Relaxed surfaces of Ga9Nb4Ti4Li2Na (P4/nmm)

Miller indices refer to the conventional cell with roughly a = 4.0 Å, c = 43.6 Å. A slab's termination, or an adsorbate's site, needn't be the most stable one. Unless it was free, the lattice is the bulk crystal's, which may come from another functional.

A (001) slab (18 Ga, 4 Li, 2 Na, 8 Nb and 8 Ti atoms), relaxed in r2SCAN+rVV10:
40
Lattice="3.9789 0 0 0 3.9789 0 0 0 55.7535" pbc="T T F"
Na 1.989 0 7.413
Li 0 0 10.098
Li 1.989 1.989 10.098
Ga 1.989 0 11.902
Ga 0 1.989 11.917
Ti 0 0 13.855
Ti 1.989 1.989 13.855
Ga 1.989 0 15.808
Ga 0 1.989 15.809
Nb 0 0 17.849
Nb 1.989 1.989 17.849
Ga 1.989 0 19.888
Ga 0 1.989 19.889
Ti 0 0 21.843
Ti 1.989 1.989 21.843
Ga 1.989 0 23.785
Ga 0 1.989 23.785
Nb 0 0 25.825
Nb 1.989 1.989 25.825
Ga 1.989 0 27.877
Ga 0 1.989 27.877
Nb 0 0 29.929
Nb 1.989 1.989 29.929
Ga 1.989 0 31.969
Ga 0 1.989 31.969
Ti 0 0 33.91
Ti 1.989 1.989 33.91
Ga 1.989 0 35.865
Ga 0 1.989 35.865
Nb 0 0 37.905
Nb 1.989 1.989 37.905
Ga 1.989 0 39.945
Ga 0 1.989 39.945
Ti 0 0 41.898
Ti 1.989 1.989 41.898
Ga 1.989 0 43.836
Ga 0 1.989 43.851
Li 0 0 45.656
Li 1.989 1.989 45.656
Na 0 1.989 48.341

A (101) slab (54 Ga, 12 Li, 6 Na, 24 Nb and 24 Ti atoms), relaxed in r2SCAN+rVV10 with the first 50 atoms held:
120
Lattice="3.9789 0 0 0 43.5839 0 0 0 27.9688" pbc="T T F"
Ti 1.989 5.458 11.563
Ga 0 7.406 11.742
Ti 0 28.9 11.714
Nb 1.989 9.437 11.928
Ga 1.989 30.846 11.893
Ga 0 11.467 12.114
Nb 0 32.876 12.079
Ti 1.989 13.413 12.292
Ga 1.989 34.906 12.265
Ti 0 36.855 12.444
Ga 0 15.335 12.468
Li 1.989 17.143 12.634
Ga 1.989 38.787 12.621
Nb 0 40.813 12.806
Ga 1.989 42.857 12.994
Na 0 22.295 13.107
Nb 0 1.318 13.181
Ga 1.989 3.344 13.367
Li 1.989 24.988 13.353
Ti 0 5.276 13.544
Ga 0 26.778 13.518
Ga 1.989 7.225 13.723
Ti 1.989 28.718 13.695
Nb 0 9.255 13.909
Ga 0 30.664 13.874
Ga 1.989 11.285 14.095
Nb 1.989 32.694 14.06
Ga 0 34.724 14.246
Ti 0 13.231 14.273
Ti 1.989 36.673 14.425
Ga 1.989 15.171 14.451
Li 0 16.962 14.615
Ga 0 38.605 14.602
Nb 1.989 40.632 14.788
Na 1.989 19.655 14.862
Ga 0 42.676 14.975
Nb 1.989 1.136 15.162
Ga 0 3.163 15.348
Li 0 24.806 15.335
Ti 1.989 5.095 15.525
Ga 1.989 26.615 15.5
Ga 0 7.043 15.704
Ti 0 28.536 15.677
Nb 1.989 9.073 15.89
Ga 1.989 30.483 15.855
Nb 0 32.513 16.041
Ga 0 11.103 16.076
Ga 1.989 34.543 16.227
Ti 1.989 13.05 16.255
Ti 0 36.491 16.406
Li 0 26.095 6.903
Ga 1.989 27.67 7.512
Ti 0 29.499 7.76
Ga 1.989 31.36 7.844
Nb 0 33.291 8.163
Ga 1.989 35.291 8.234
Ti 0 37.229 8.495
Ga 1.989 39.203 8.601
Nb 0 41.226 8.899
Ga 1.989 43.231 8.948
Na 0 22.737 9.192
Li 1.989 25.485 9.207
Nb 0 1.627 9.263
Ga 1.989 3.68 9.341
Ga 0 27.271 9.41
Ti 0 5.659 9.607
Ga 1.989 7.615 9.715
Ti 1.989 29.19 9.748
Ga 0 31.09 9.9
Nb 0 9.61 10.009
Ga 1.989 11.601 10.069
Nb 1.989 33.097 10.104
Li 0 17.01 10.191
Ga 0 35.122 10.242
Ti 0 13.495 10.345
Ga 1.989 15.359 10.462
Ti 1.989 37.044 10.47
Ga 0 38.976 10.58
Nb 1.989 41.002 10.826
Na 1.989 19.876 10.976
Ga 0 43.044 10.985
Nb 1.989 1.498 11.197
Ga 0 3.537 11.321
Li 0 25.248 11.3
Ga 1.989 26.987 11.466
Ga 0 14.963 16.502
Ga 1.989 38.412 16.648
Li 1.989 16.701 16.669
Nb 0 40.452 16.772
Na 0 22.073 16.993
Ga 1.989 42.49 16.984
Nb 0 0.947 17.143
Ga 1.989 2.974 17.389
Ti 0 4.906 17.499
Ga 0 26.59 17.507
Ti 1.989 28.454 17.624
Ga 1.989 6.827 17.727
Li 1.989 24.939 17.778
Nb 0 8.853 17.865
Ga 0 30.348 17.9
Nb 1.989 32.339 17.96
Ga 1.989 10.859 18.068
Ti 0 12.759 18.221
Ga 0 34.335 18.254
Ti 1.989 36.29 18.362
Ga 1.989 14.679 18.559
Ga 0 38.269 18.628
Nb 1.989 40.322 18.706
Li 0 16.465 18.762
Na 1.989 19.213 18.777
Ga 0 42.303 19.021
Nb 1.989 0.724 19.07
Ga 0 2.747 19.368
Ti 1.989 4.721 19.474
Ga 0 6.658 19.735
Nb 1.989 8.658 19.806
Ga 0 10.589 20.125
Ti 1.989 12.45 20.209
Ga 0 14.279 20.457
Li 1.989 15.854 21.066

A (118) slab (90 Ga, 20 Li, 10 Na, 40 Nb and 40 Ti atoms), relaxed in r2SCAN+rVV10:
200
Lattice="5.627 0 0 0 48.8911 0 0 0 27.4492" pbc="T T F"
Ga 1.407 6.218 7.67
Ga 4.22 6.218 7.67
Ga 1.407 32.724 7.737
Ga 4.22 32.725 7.737
Nb 0 35.101 7.902
Nb 2.813 35.101 7.902
Ga 1.407 1.574 7.992
Ga 4.22 1.574 7.991
Ti 0 3.946 7.993
Ti 2.814 3.946 7.993
Li 0.004 16.503 8.261
Li 2.809 16.503 8.261
Na 1.407 19.639 8.264
Ti -0.001 30.467 8.446
Ti 2.814 30.467 8.446
Ga 1.407 45.72 8.41
Ga 4.22 45.719 8.41
Ga 1.407 28.18 8.587
Ga 4.22 28.18 8.583
Nb 0 48.147 8.568
Nb 2.814 48.147 8.568
Ga 1.407 14.29 8.747
Ga 4.22 14.323 8.802
Li 2.814 25.885 8.855
Li 5.626 25.885 8.855
Ga 1.407 40.959 8.994
Ga 4.22 40.959 8.994
Nb 0 43.408 9.151
Nb 2.814 43.408 9.151
Na 4.22 22.209 9.328
Ti 0.004 12.147 9.428
Ti 2.81 12.147 9.428
Ga 1.407 9.815 9.497
Ga 4.22 9.817 9.499
Nb 0 7.419 9.74
Nb 2.814 7.419 9.74
Ti 0 38.68 9.661
Ti 2.814 38.68 9.661
Ga 1.407 36.334 9.918
Ga 4.22 36.334 9.918
Ga 1.407 4.966 10.091
Ga 4.22 4.966 10.091
Nb 0 33.817 10.185
Nb 2.814 33.817 10.185
Ti 0 2.568 10.348
Ti 2.814 2.568 10.348
Ga 1.407 31.419 10.547
Ga 4.22 31.419 10.548
Na 4.22 18.599 10.596
Ga 1.407 0.27 10.716
Ga 4.22 0.27 10.716
Ti 2.814 29.059 10.85
Ti 5.626 29.059 10.85
Li 2.817 15.491 10.875
Li 5.623 15.491 10.875
Nb 0 46.714 10.904
Nb 2.814 46.714 10.904
Ga 1.407 26.667 10.986
Ga 4.22 26.662 10.992
Ga 1.407 44.356 11.301
Ga 4.22 44.356 11.301
Li 0.012 24.385 11.355
Li 2.802 24.385 11.355
Ga 1.407 13.318 11.48
Ga 4.22 13.296 11.475
Nb 0 41.938 11.472
Nb 2.814 41.938 11.472
Na 1.407 21.015 11.657
Ti 0 10.939 11.832
Ti 2.813 10.939 11.832
Ga 1.407 39.576 11.777
Ga 4.22 39.576 11.777
Ga 1.407 8.563 11.99
Ga 4.22 8.564 11.99
Nb 0 6.124 12.248
Nb 2.814 6.124 12.248
Ti 0 37.267 12.153
Ti 2.813 37.267 12.153
Ga 1.407 34.914 12.395
Ga 4.22 34.914 12.395
Ga 1.407 3.673 12.497
Ga 4.22 3.673 12.497
Nb 0 32.482 12.742
Nb 2.813 32.482 12.742
Ti 0 1.339 12.868
Ti 2.814 1.339 12.868
Ga 1.407 30.019 13.004
Ga 4.22 30.019 13.004
Ga 1.407 47.888 13.108
Ga 4.22 47.888 13.108
Na 1.407 17.436 13.216
Ti 0 27.642 13.222
Ti 2.813 27.642 13.222
Li 0.011 14.242 13.548
Li 2.803 14.242 13.548
Ga 1.407 25.246 13.467
Ga 4.22 25.26 13.469
Nb 0 45.503 13.468
Nb 2.813 45.503 13.468
Ga 1.407 43.062 13.725
Ga 4.22 43.062 13.725
Li 2.824 22.992 13.901
Li 5.616 22.992 13.901
Ga 1.407 11.974 13.98
Ga 4.22 11.988 13.982
Nb 0 40.622 13.981
Nb 2.814 40.622 13.981
Ti 0 9.592 14.227
Ti 2.814 9.592 14.227
Na 4.22 19.798 14.233
Ga 1.407 38.237 14.341
Ga 4.22 38.237 14.341
Ga 1.407 7.215 14.445
Ga 4.22 7.215 14.445
Ti 0 35.894 14.582
Ti 2.814 35.894 14.582
Nb 0 4.752 14.707
Nb 2.814 4.752 14.707
Ga 1.407 33.561 14.952
Ga 4.22 33.561 14.952
Ga 1.407 2.32 15.054
Ga 4.22 2.32 15.054
Nb 0 31.11 15.201
Nb 2.813 31.11 15.201
Ti 0 48.857 15.296
Ti 2.814 48.857 15.296
Ga 1.407 28.67 15.459
Ga 4.22 28.671 15.459
Ti 0 26.295 15.617
Ti 2.814 26.295 15.617
Ga 1.407 46.549 15.672
Ga 4.22 46.549 15.672
Na 4.22 16.218 15.792
Ga 1.407 23.937 15.974
Ga 4.22 23.916 15.969
Nb 0 44.187 15.977
Nb 2.814 44.187 15.977
Li 2.826 12.849 16.094
Li 5.615 12.849 16.094
Ga 1.407 41.769 16.148
Ga 4.22 41.769 16.148
Ga 1.407 10.572 16.458
Ga 4.22 10.566 16.464
Nb 0 39.411 16.545
Nb 2.813 39.411 16.545
Ti 0.001 8.175 16.599
Ti 2.813 8.175 16.599
Li 0.004 21.743 16.574
Li 2.81 21.743 16.574
Ga 1.407 36.964 16.733
Ga 4.22 36.964 16.734
Ga 1.407 5.814 16.902
Ga 4.22 5.815 16.902
Na 1.407 18.635 16.853
Ti 0 34.666 17.101
Ti 2.814 34.666 17.101
Nb 0 3.417 17.265
Nb 2.814 3.417 17.265
Ga 1.407 32.268 17.358
Ga 4.22 32.268 17.358
Ga 1.407 0.9 17.531
Ga 4.22 0.9 17.532
Nb 0 29.814 17.709
Nb 2.813 29.814 17.709
Ti 0 47.445 17.788
Ti 2.813 47.445 17.788
Ti 2.817 25.087 18.021
Ti 5.623 25.087 18.021
Ga 1.407 27.417 17.951
Ga 4.22 27.419 17.952
Na 1.407 15.025 18.121
Nb 0 42.717 18.298
Nb 2.814 42.717 18.298
Ga 1.407 45.166 18.455
Ga 4.22 45.166 18.455
Li 0.001 11.349 18.594
Li 2.813 11.349 18.594
Ga 1.407 22.91 18.647
Ga 4.22 22.944 18.702
Ga 1.407 9.054 18.866
Ga 4.22 9.054 18.862
Nb 0 37.978 18.882
Nb 2.813 37.978 18.882
Ti 0.001 6.766 19.003
Ti 2.813 6.766 19.003
Ga 1.407 40.405 19.039
Ga 4.22 40.405 19.039
Na 4.22 17.594 19.185
Li 2.818 20.731 19.189
Li 5.623 20.731 19.189
Nb 0 2.133 19.547
Nb 2.814 2.133 19.547
Ti 0 33.288 19.456
Ti 2.813 33.288 19.456
Ga 1.407 35.66 19.458
Ga 4.22 35.66 19.457
Ga 1.407 4.509 19.712
Ga 4.22 4.509 19.712
Ga 1.407 31.016 19.779
Ga 4.22 31.016 19.779

A (100) slab (54 Ga, 12 Li, 6 Na, 24 Nb and 24 Ti atoms), relaxed in r2SCAN+rVV10 with the first 40 atoms held:
120
Lattice="3.9789 0 0 0 43.4019 0 0 0 24.7672" pbc="T T F"
Ga 0 0 11.389
Nb 1.989 2.053 11.389
Ga 0 4.088 11.389
Ti 1.989 6.028 11.389
Ga 0 7.985 11.389
Nb 1.989 10.023 11.389
Ga 0 12.062 11.389
Ti 1.989 14.016 11.389
Ga 0 15.946 11.389
Li 1.989 17.762 11.389
Na 0 22.935 11.389
Li 1.989 25.64 11.389
Ga 0 27.438 11.389
Ti 1.989 29.386 11.389
Ga 0 31.34 11.389
Nb 1.989 33.379 11.389
Ga 0 35.417 11.389
Ti 1.989 37.374 11.389
Ga 0 39.314 11.389
Nb 1.989 41.349 11.389
Ga 1.989 0 13.378
Nb 0 2.053 13.378
Ga 1.989 4.088 13.378
Ti 0 6.028 13.378
Ga 1.989 7.985 13.378
Nb 0 10.023 13.378
Ga 1.989 12.062 13.378
Ti 0 14.016 13.378
Ga 1.989 15.964 13.378
Li 0 17.762 13.378
Na 1.989 20.467 13.378
Li 0 25.64 13.378
Ga 1.989 27.456 13.378
Ti 0 29.386 13.378
Ga 1.989 31.34 13.378
Nb 0 33.379 13.378
Ga 1.989 35.417 13.378
Ti 0 37.374 13.378
Ga 1.989 39.314 13.378
Nb 0 41.349 13.378
Li 1.989 17.311 6.907
Li 1.989 26.127 6.871
Ga 0 0 7.327
Ga 0 4.043 7.349
Ga 0 7.976 7.34
Ga 0 11.947 7.334
Ga 0 27.749 7.347
Ga 0 31.464 7.327
Ga 0 35.428 7.341
Ga 0 39.359 7.348
Ti 1.989 6.017 7.422
Ti 1.989 13.821 7.425
Ga 0 15.664 7.351
Ti 1.989 29.598 7.416
Ti 1.989 37.384 7.422
Nb 1.989 2.001 7.461
Nb 1.989 9.983 7.459
Nb 1.989 33.423 7.456
Nb 1.989 41.401 7.46
Na 0 23.138 7.586
Ga 1.989 4.088 9.34
Ga 1.989 15.886 9.286
Li 0 17.661 9.268
Na 1.989 20.358 9.327
Li 0 25.752 9.265
Ga 1.989 27.55 9.279
Ga 1.989 39.315 9.34
Ga 1.989 0 9.372
Nb 0 2.046 9.399
Ti 0 6.024 9.406
Ga 1.989 7.957 9.35
Nb 0 9.984 9.404
Ga 1.989 12.013 9.387
Ti 0 13.944 9.427
Ti 0 29.476 9.424
Ga 1.989 31.394 9.385
Nb 0 33.416 9.404
Ga 1.989 35.446 9.352
Ti 0 37.381 9.406
Nb 0 41.356 9.399
Ti 1.989 13.926 15.344
Ti 1.989 29.458 15.341
Ga 0 0 15.395
Nb 1.989 2.046 15.369
Ga 0 4.087 15.427
Ti 1.989 6.021 15.361
Ga 0 7.956 15.416
Nb 1.989 9.986 15.363
Ga 0 12.008 15.382
Na 0 23.044 15.44
Ga 0 31.389 15.38
Nb 1.989 33.418 15.363
Ga 0 35.445 15.417
Ti 1.989 37.378 15.361
Ga 0 39.314 15.427
Nb 1.989 41.356 15.368
Ga 0 15.852 15.489
Li 1.989 17.65 15.503
Li 1.989 25.741 15.499
Ga 0 27.516 15.481
Na 1.989 20.264 17.181
Nb 0 2.001 17.307
Ti 0 6.018 17.345
Nb 0 9.979 17.311
Ti 0 29.581 17.342
Nb 0 33.419 17.308
Ti 0 37.384 17.345
Nb 0 41.4 17.307
Ga 1.989 0 17.441
Ga 1.989 4.043 17.419
Ga 1.989 7.974 17.426
Ga 1.989 11.938 17.44
Ti 0 13.804 17.351
Ga 1.989 15.653 17.42
Ga 1.989 27.738 17.416
Ga 1.989 31.455 17.433
Ga 1.989 35.426 17.427
Ga 1.989 39.359 17.419
Li 0 17.275 17.897
Li 0 26.091 17.86

A (102) slab (54 Ga, 12 Li, 6 Na, 24 Nb and 24 Ti atoms), relaxed in r2SCAN+rVV10 with the first 78 atoms held:
120
Lattice="3.9789 0 0 0 44.1254 0 0 0 31.0108" pbc="T T F"
Ti 0 4.494 11.7
Ga 1.989 26.288 11.651
Ga 0 38.311 11.833
Ti 0 28.186 11.999
Ga 1.989 6.419 12.053
Nb 1.989 40.312 12.2
Nb 0 8.424 12.421
Ga 1.989 30.109 12.352
Ga 0 42.332 12.57
Nb 0 32.114 12.719
Ga 1.989 10.429 12.789
Na 0 21.483 12.793
Nb 1.989 0.225 12.94
Ti 0 12.351 13.141
Ga 1.989 34.119 13.087
Ga 0 2.227 13.307
Li 1.989 24.143 13.28
Ti 0 36.044 13.44
Ga 1.989 14.267 13.492
Ga 0 25.911 13.605
Ti 1.989 4.135 13.657
Li 0 16.036 13.817
Ga 1.989 37.952 13.79
Ga 0 6.06 14.01
Ti 1.989 27.827 13.956
Nb 0 39.954 14.157
Na 1.989 18.696 14.304
Ga 0 29.749 14.308
Nb 1.989 8.065 14.378
Ga 1.989 41.973 14.527
Ga 0 10.07 14.745
Nb 1.989 31.755 14.676
Nb 0 43.992 14.897
Ga 0 33.76 15.044
Ti 1.989 11.993 15.098
Li 0 23.784 15.237
Ga 1.989 1.868 15.264
Ga 0 13.891 15.446
Ti 1.989 35.685 15.397
Ti 0 3.776 15.614
Ga 1.989 25.571 15.565
Ga 0 37.593 15.747
Li 1.989 15.677 15.773
Ti 0 27.469 15.913
Ga 1.989 5.701 15.967
Nb 1.989 39.595 16.114
Nb 0 7.706 16.335
Ga 1.989 29.391 16.265
Ga 0 41.614 16.484
Nb 0 31.396 16.633
Ga 1.989 9.712 16.702
Na 0 20.765 16.706
Nb 1.989 43.633 16.854
Ga 1.989 33.401 17.001
Ti 0 11.634 17.055
Ga 0 1.509 17.221
Li 1.989 23.425 17.194
Ga 1.989 13.55 17.406
Ti 0 35.326 17.354
Ga 0 25.194 17.518
Ti 1.989 3.418 17.571
Li 0 15.318 17.73
Ga 1.989 37.234 17.703
Ga 0 5.342 17.924
Ti 1.989 27.11 17.87
Nb 0 39.236 18.07
Na 1.989 17.978 18.218
Ga 0 29.032 18.222
Nb 1.989 7.348 18.291
Ga 1.989 41.255 18.441
Nb 1.989 31.037 18.59
Ga 0 9.353 18.659
Nb 0 43.274 18.811
Ti 1.989 11.275 19.012
Ga 0 33.042 18.957
Ga 1.989 1.151 19.178
Ti 1.989 34.967 19.31
Ga 0 13.173 19.36
Li 0 25.798 6.988
Ga 1.989 27.327 7.716
Ti 0 29.124 8.118
Ga 1.989 30.974 8.372
Na 0 22.449 8.833
Nb 0 32.872 8.858
Ga 1.989 34.864 9.113
Li 1.989 25.024 9.235
Ga 0 26.77 9.574
Ti 0 36.78 9.558
Ga 1.989 38.721 9.839
Ti 1.989 28.638 10.077
Nb 0 40.702 10.315
Ga 0 30.524 10.388
Ga 1.989 42.702 10.546
Nb 1.989 32.507 10.774
Nb 0 0.528 11.039
Ga 0 34.514 11.09
Ga 1.989 2.558 11.296
Li 0 24.579 11.267
Ti 1.989 36.407 11.499
Ti 0 3.054 19.512
Li 1.989 14.882 19.744
Ga 0 36.903 19.715
Ga 1.989 4.947 19.92
Nb 1.989 38.933 19.972
Nb 0 6.954 20.237
Ga 0 40.884 20.464
Ga 1.989 8.938 20.623
Nb 1.989 42.884 20.696
Ti 0 10.823 20.934
Ga 0 0.74 21.172
Ga 1.989 12.691 21.437
Ti 1.989 2.681 21.453
Li 0 14.438 21.776
Ga 0 4.597 21.898
Nb 1.989 6.59 22.153
Na 1.989 17.012 22.178
Ga 0 8.488 22.639
Ti 1.989 10.338 22.893
Ga 0 12.135 23.295
Li 1.989 13.664 24.023

A (115) slab (72 Ga, 16 Li, 8 Na, 32 Nb and 32 Ti atoms), relaxed in r2SCAN+rVV10 with the first 58 atoms held:
160
Lattice="5.627 0 0 2.8135 45.6248 0 0 0 25.3702" pbc="T T F"
Ti 2.814 33.818 10.827
Ti 5.627 33.818 10.827
Ga 1.407 11.283 10.916
Ga 4.22 11.265 10.911
Ti 2.814 25.351 11.04
Ti 5.627 25.351 11.04
Ga 1.407 2.824 11.132
Ga 4.22 2.825 11.132
Ga 4.22 39.986 11.347
Ga 7.034 39.986 11.347
Ga 4.22 31.523 11.561
Ga 7.034 31.523 11.561
Ti 2.814 8.996 11.654
Ti 5.627 8.996 11.654
Ga 4.22 23.082 11.783
Ga 7.034 23.065 11.777
Ti 2.814 0.529 11.867
Ti 5.627 0.529 11.867
Nb 2.814 37.6 12.052
Nb 5.627 37.6 12.052
Na 1.407 15.566 12.305
Nb 2.814 29.15 12.271
Nb 5.627 29.15 12.271
Ga 1.407 6.703 12.39
Ga 4.22 6.703 12.39
Li 2.814 20.921 12.561
Li 5.627 20.921 12.561
Ga 4.22 43.875 12.607
Ga 7.034 43.875 12.607
Li 2.814 12.559 12.809
Li 5.627 12.559 12.809
Ga 4.22 35.23 12.763
Ga 7.034 35.23 12.763
Ga 4.22 26.777 12.981
Ga 7.034 26.777 12.981
Nb 2.814 4.33 13.099
Nb 5.627 4.33 13.099
Na 4.22 17.914 13.066
Nb 2.814 41.505 13.318
Nb 5.627 41.505 13.318
Ti 2.814 32.951 13.503
Ti 5.627 32.951 13.503
Ga 1.407 10.398 13.587
Ga 4.22 10.415 13.593
Ti 2.814 24.484 13.716
Ti 5.627 24.484 13.716
Ga 1.407 1.957 13.809
Ga 4.22 1.957 13.809
Ga 4.22 39.119 14.023
Ga 7.034 39.119 14.023
Ga 4.22 30.656 14.238
Ga 7.034 30.655 14.238
Ti 2.814 8.128 14.33
Ti 5.627 8.128 14.33
Ga 1.407 22.215 14.46
Ga 4.22 22.197 14.454
Ti 2.814 45.287 14.544
Ti 5.627 45.287 14.544
Na 4.22 24.932 6.012
Li 2.812 13.881 7.343
Li 5.629 13.881 7.343
Ga 4.22 36.879 7.533
Ga 7.034 36.879 7.534
Ga 4.22 28.515 7.715
Ga 7.034 28.521 7.725
Nb 2.813 5.994 7.926
Nb 5.627 5.994 7.926
Ga 1.407 11.812 8.086
Ga 4.22 11.805 8.094
Ga 1.407 3.605 8.218
Ga 4.22 3.606 8.219
Nb 2.813 43.122 8.154
Nb 5.627 43.122 8.154
Ti 2.814 34.699 8.27
Ti 5.627 34.699 8.27
Ti 2.807 26.385 8.496
Ti 5.633 26.385 8.496
Ga 4.22 40.765 8.514
Ga 7.034 40.765 8.514
Ga 4.22 32.364 8.758
Ga 7.034 32.364 8.76
Ga 4.22 24.123 8.943
Ga 7.034 24.123 8.872
Ti 2.81 9.775 9.042
Ti 5.63 9.775 9.042
Ti 2.813 1.458 9.244
Ti 5.627 1.458 9.244
Nb 2.813 38.46 9.341
Nb 5.627 38.46 9.341
Nb 2.814 30.053 9.538
Nb 5.626 30.053 9.538
Na 4.22 16.365 9.609
Ga 1.407 7.541 9.704
Ga 4.22 7.543 9.703
Li 2.819 21.978 9.811
Li 5.622 21.978 9.811
Ga 4.22 44.799 9.841
Ga 7.034 44.8 9.841
Li 2.812 13.337 10.015
Li 5.629 13.337 10.015
Ga 4.22 36.114 10.126
Ga 7.034 36.114 10.125
Nb 2.813 5.148 10.398
Nb 5.627 5.148 10.398
Na 1.407 18.81 10.407
Ga 4.22 27.704 10.367
Ga 7.034 27.705 10.37
Nb 2.813 42.38 10.648
Nb 5.627 42.38 10.648
Nb 2.813 36.724 14.723
Nb 5.627 36.724 14.723
Ga 1.407 5.776 15.003
Ga 4.22 5.775 15.001
Na 4.22 14.67 14.963
Nb 2.814 28.332 14.972
Nb 5.627 28.332 14.972
Ga 4.22 42.991 15.245
Ga 7.034 42.991 15.245
Li 2.815 20.143 15.355
Li 5.625 20.143 15.355
Ga 4.22 34.305 15.53
Ga 7.034 34.305 15.53
Li 2.808 11.501 15.559
Li 5.632 11.501 15.559
Ga 4.22 25.939 15.666
Ga 7.034 25.937 15.667
Nb 2.813 3.427 15.832
Nb 5.628 3.427 15.832
Na 1.407 17.115 15.761
Nb 2.813 40.645 16.029
Nb 5.627 40.645 16.029
Ti 2.814 32.022 16.127
Ti 5.627 32.022 16.127
Ti 2.817 23.705 16.328
Ti 5.624 23.705 16.328
Ga 1.407 9.357 16.427
Ga 4.22 9.357 16.498
Ga 1.407 1.116 16.612
Ga 4.22 1.116 16.61
Ti 2.82 7.095 16.874
Ti 5.621 7.095 16.874
Ga 4.22 38.34 16.857
Ga 7.034 38.34 16.857
Ti 2.814 44.406 17.1
Ti 5.627 44.406 17.1
Ga 4.22 29.875 17.152
Ga 7.034 29.874 17.151
Nb 2.813 35.982 17.216
Nb 5.627 35.982 17.216
Ga 1.407 21.675 17.277
Ga 4.22 21.668 17.284
Nb 2.814 27.486 17.444
Nb 5.627 27.486 17.444
Ga 4.22 4.959 17.645
Ga 1.407 4.965 17.655
Ga 4.22 42.225 17.837
Ga 7.034 42.225 17.837
Li 2.815 19.599 18.027
Li 5.625 19.599 18.027
Na 1.407 8.548 19.358
